Relaxed structures from a DFT study of gaseous Ta(NtBu)(NEt2); name: (tert-butylimido)(diethylamido)tantalum

They can include metastable forms and fragments. An ion may have rearranged or come apart. Learned potentials proposed many of the starting structures.

The neutral form of Ta(NtBu)(NEt2) (8 C, 19 H, 2 N and 1 Ta atoms, singlet), relaxed in ωB97X-D3(BJ):
30
pbc="F F F"
Ta -1.529 0.904 0.611
C 1.696 3.186 1.453
C 1.497 1.88 0.671
C 2.289 0.742 1.332
C 1.946 2.064 -0.786
N 0.096 1.536 0.685
H 1.111 3.998 0.994
H 1.356 3.062 2.493
H 2.758 3.479 1.462
H 1.944 0.589 2.366
H 2.143 -0.2 0.78
H 3.367 0.971 1.349
H 1.795 1.133 -1.356
H 1.357 2.858 -1.269
H 3.013 2.335 -0.837
C -3.428 -1.612 -1.612
C -2.796 -1.398 -0.239
N -1.451 -0.819 -0.272
C -0.38 -1.631 -0.828
C 0.027 -2.791 0.078
H -4.457 -1.989 -1.509
H -3.453 -0.668 -2.179
H -2.861 -2.348 -2.201
H -3.453 -0.707 0.344
H -2.805 -2.334 0.346
H -0.669 -2.01 -1.824
H 0.479 -0.963 -0.985
H 0.343 -2.412 1.063
H 0.865 -3.351 -0.366
H -0.8 -3.501 0.234

The cation of Ta(NtBu)(NEt2) (8 C, 19 H, 2 N and 1 Ta atoms, charge +1, doublet), relaxed in ωB97X-D3(BJ):
30
pbc="F F F"
Ta 1.739 0.106 -0.04
C -1.541 -1.517 -1.432
C -0.414 -2.164 -0.616
C 0.239 -3.306 -1.406
C -0.932 -2.665 0.738
N 0.603 -1.156 -0.367
H -2.01 -0.693 -0.872
H -1.156 -1.12 -2.383
H -2.318 -2.262 -1.658
H 1.065 -3.755 -0.832
H -0.502 -4.093 -1.612
H 0.63 -2.942 -2.368
H -0.115 -3.105 1.33
H -1.701 -3.437 0.584
H -1.381 -1.844 1.317
C -1.54 2.368 -0.073
C -0.803 1.572 0.997
N 0.63 1.45 0.719
C 1.458 2.624 1.029
C 2.922 2.357 0.658
H -2.612 2.419 0.17
H -1.434 1.885 -1.057
H -1.171 3.402 -0.15
H -1.206 0.553 1.064
H -0.924 2.039 1.989
H 1.388 2.853 2.105
H 1.099 3.503 0.47
H 3.363 1.517 1.241
H 3.561 3.22 0.891
H 3.064 2.191 -0.434

The anion of Ta(NtBu)(NEt2) (8 C, 19 H, 2 N and 1 Ta atoms, charge -1, doublet), relaxed in ωB97X-D3(BJ):
30
pbc="F F F"
Ta -1.038 0.293 0.993
C 2.087 2.878 1.867
C 1.788 1.8 0.807
C 2.85 0.687 0.908
C 1.855 2.437 -0.594
N 0.482 1.258 1.032
H 1.327 3.673 1.809
H 2.03 2.433 2.873
H 3.089 3.326 1.728
H 2.783 0.203 1.895
H 2.661 -0.082 0.142
H 3.874 1.081 0.77
H 1.651 1.674 -1.362
H 1.081 3.216 -0.682
H 2.844 2.889 -0.795
C -4.082 -1.561 -0.82
C -3.032 -1.743 0.282
N -1.681 -1.344 -0.078
C -1.072 -2.188 -1.079
C 0.397 -1.844 -1.301
H -5.089 -1.826 -0.452
H -4.096 -0.512 -1.156
H -3.868 -2.195 -1.695
H -3.352 -1.137 1.158
H -3.047 -2.797 0.636
H -1.152 -3.257 -0.775
H -1.601 -2.114 -2.052
H 0.504 -0.796 -1.623
H 0.842 -2.498 -2.07
H 0.966 -1.955 -0.364
